Relaxed surfaces of LuCu2Si2 (I4/mmm)

Miller indices refer to the conventional cell with roughly a = 3.9 Å, c = 10.0 Å. A slab's termination, or an adsorbate's site, needn't be the most stable one. Unless it was free, the lattice is the bulk crystal's, which may come from another functional.

A (001) slab (8 Cu, 4 Lu and 8 Si atoms), relaxed in RPBE:
20
Lattice="3.9526 0 0 0 7.9053 0 0 0 25.3426" pbc="T T F"
Lu 0 0 8.009
Si 1.976 1.946 8.714
Si 1.976 5.959 8.714
Cu 0 2.027 10.125
Cu 1.976 3.953 10.088
Cu 0 5.878 10.125
Cu 1.976 0 10.266
Si 0 0 11.492
Si 0 3.953 11.506
Lu 1.976 1.982 12.671
Lu 1.976 5.923 12.671
Si 0 3.953 13.837
Si 0 0 13.851
Cu 1.976 0 15.077
Cu 0 2.027 15.217
Cu 0 5.878 15.217
Cu 1.976 3.953 15.255
Si 1.976 1.946 16.629
Si 1.976 5.959 16.629
Lu 0 0 17.333

A (001) slab with H added as an adsorbate (16 Cu, 1 H, 8 Lu and 16 Si atoms), relaxed in RPBE with the first 22 atoms held:
41
Lattice="7.9053 0 0 0 7.9053 0 0 0 25.3426" pbc="T T F"
Lu 0 0 6.759
Lu 3.953 0 6.759
Si 1.976 1.946 7.464
Si 5.929 1.946 7.464
Si 1.976 5.959 7.464
Si 5.929 5.959 7.464
Cu 1.976 3.953 8.838
Cu 5.929 3.953 8.838
Cu 0 2.027 8.875
Cu 3.953 2.027 8.875
Cu 0 5.878 8.875
Cu 3.953 5.878 8.875
Cu 1.976 0 9.016
Cu 5.929 0 9.016
Si 0 0 10.242
Si 3.953 0 10.242
Si 0 3.953 10.256
Si 3.953 3.953 10.256
Lu 1.976 1.982 11.421
Lu 5.929 1.982 11.421
Lu 1.976 5.923 11.421
Lu 5.929 5.923 11.421
Si 3.956 3.948 12.592
Si 7.902 3.948 12.592
Si 3.954 7.9 12.597
Si 7.904 7.9 12.597
Cu 1.976 0.029 13.839
Cu 5.929 7.885 13.83
Cu 3.957 2.018 13.975
Cu 7.901 2.018 13.975
Cu 1.976 3.886 13.997
Cu 5.929 3.944 14.031
Cu 4.002 5.874 13.97
Cu 7.856 5.874 13.97
Si 1.976 5.943 15.208
Si 1.976 1.923 15.406
Si 5.929 1.937 15.392
Si 5.929 5.944 15.434
Lu 3.966 7.904 16.074
Lu 7.892 7.904 16.074
H 1.976 6.563 16.739

A (001) slab with H added as an adsorbate (16 Cu, 1 H, 8 Lu and 16 Si atoms), relaxed in RPBE with the first 22 atoms held:
41
Lattice="7.9053 0 0 0 7.9053 0 0 0 25.3426" pbc="T T F"
Lu 0 0 6.759
Lu 3.953 0 6.759
Si 1.976 1.946 7.464
Si 5.929 1.946 7.464
Si 1.976 5.959 7.464
Si 5.929 5.959 7.464
Cu 1.976 3.953 8.838
Cu 5.929 3.953 8.838
Cu 0 2.027 8.875
Cu 3.953 2.027 8.875
Cu 0 5.878 8.875
Cu 3.953 5.878 8.875
Cu 1.976 0 9.016
Cu 5.929 0 9.016
Si 0 0 10.242
Si 3.953 0 10.242
Si 0 3.953 10.256
Si 3.953 3.953 10.256
Lu 1.976 1.982 11.421
Lu 5.929 1.982 11.421
Lu 1.976 5.923 11.421
Lu 5.929 5.923 11.421
Si 0.018 0 12.6
Si 3.934 0 12.6
Si 0.051 3.953 12.588
Si 3.902 3.953 12.588
Cu 5.929 0 13.799
Cu 1.976 0 13.868
Cu 5.929 3.953 13.861
Cu 0.088 2.018 13.961
Cu 3.864 2.018 13.961
Cu 0.088 5.887 13.961
Cu 3.864 5.887 13.961
Cu 1.976 3.953 14.103
Si 5.929 2.003 15.162
Si 5.929 5.902 15.162
Si 1.976 1.888 15.479
Si 1.976 6.017 15.479
Lu 4.121 0 16.163
Lu 7.737 0 16.163
H 5.929 0 17.379

A (001) slab with H added as an adsorbate (16 Cu, 1 H, 8 Lu and 16 Si atoms), relaxed in RPBE with the first 22 atoms held:
41
Lattice="7.9053 0 0 0 7.9053 0 0 0 25.3426" pbc="T T F"
Lu 0 0 6.759
Lu 3.953 0 6.759
Si 1.976 1.946 7.464
Si 5.929 1.946 7.464
Si 1.976 5.959 7.464
Si 5.929 5.959 7.464
Cu 1.976 3.953 8.838
Cu 5.929 3.953 8.838
Cu 0 2.027 8.875
Cu 3.953 2.027 8.875
Cu 0 5.878 8.875
Cu 3.953 5.878 8.875
Cu 1.976 0 9.016
Cu 5.929 0 9.016
Si 0 0 10.242
Si 3.953 0 10.242
Si 0 3.953 10.256
Si 3.953 3.953 10.256
Lu 1.976 1.982 11.421
Lu 5.929 1.982 11.421
Lu 1.976 5.923 11.421
Lu 5.929 5.923 11.421
Si 3.959 0 12.588
Si 7.899 0 12.588
Si 3.967 3.953 12.586
Si 7.891 3.953 12.586
Cu 1.976 0 13.809
Cu 5.929 0 13.829
Cu 3.958 2.013 13.96
Cu 7.9 2.013 13.96
Cu 1.977 3.953 13.98
Cu 5.929 3.953 14.02
Cu 3.958 5.892 13.96
Cu 7.9 5.893 13.96
Si 1.976 1.941 15.401
Si 5.929 1.934 15.39
Si 1.976 5.965 15.401
Si 5.929 5.972 15.39
H 1.978 3.953 15.625
Lu 3.963 0 16.088
Lu 7.895 0 16.089
